Relaxed crystal structures

NaSn2Te3 (Pnma), relaxed in r2SCAN+rVV10:
{"group": "Pnma", "cell": {"a": 9.168, "b": 6.104, "c": 13.289}, "sites": [["Na", "4c", 0.1353, 0.25, 0.0845], ["Sn", "4c", 0.1485, 0.25, 0.4176], ["Sn", "4c", 0.1527, 0.25, 0.7391], ["Te", "4c", 0.3668, 0.25, 0.5784], ["Te", "4c", 0.378, 0.25, 0.2574], ["Te", "4c", 0.3879, 0.25, 0.9096]]}

NaSn2Te3 (C2/m), relaxed in r2SCAN+rVV10:
{"group": "C2/m", "cell": {"a": 7.565, "b": 13.082, "c": 7.799, "beta": 108.64}, "sites": [["Na", "4g", 0, 0.1661, 0], ["Sn", "2b", 0, 0.5, 0], ["Sn", "2c", 0, 0, 0.5], ["Sn", "4h", 0, 0.6676, 0.5], ["Te", "4i", 0.2559, 0, 0.2591], ["Te", "8j", 0.249, 0.3357, 0.2521]]}

NaSnSbTe3 (C2/m), relaxed in r2SCAN+rVV10:
{"group": "C2/m", "cell": {"a": 7.695, "b": 13.233, "c": 7.777, "beta": 109.46}, "sites": [["Na", "4g", 0, 0.1652, 0], ["Sn", "2b", 0, 0.5, 0], ["Sn", "2c", 0, 0, 0.5], ["Sb", "4h", 0, 0.6669, 0.5], ["Te", "4i", 0.2618, 0, 0.2606], ["Te", "8j", 0.2446, 0.3311, 0.2561]]}
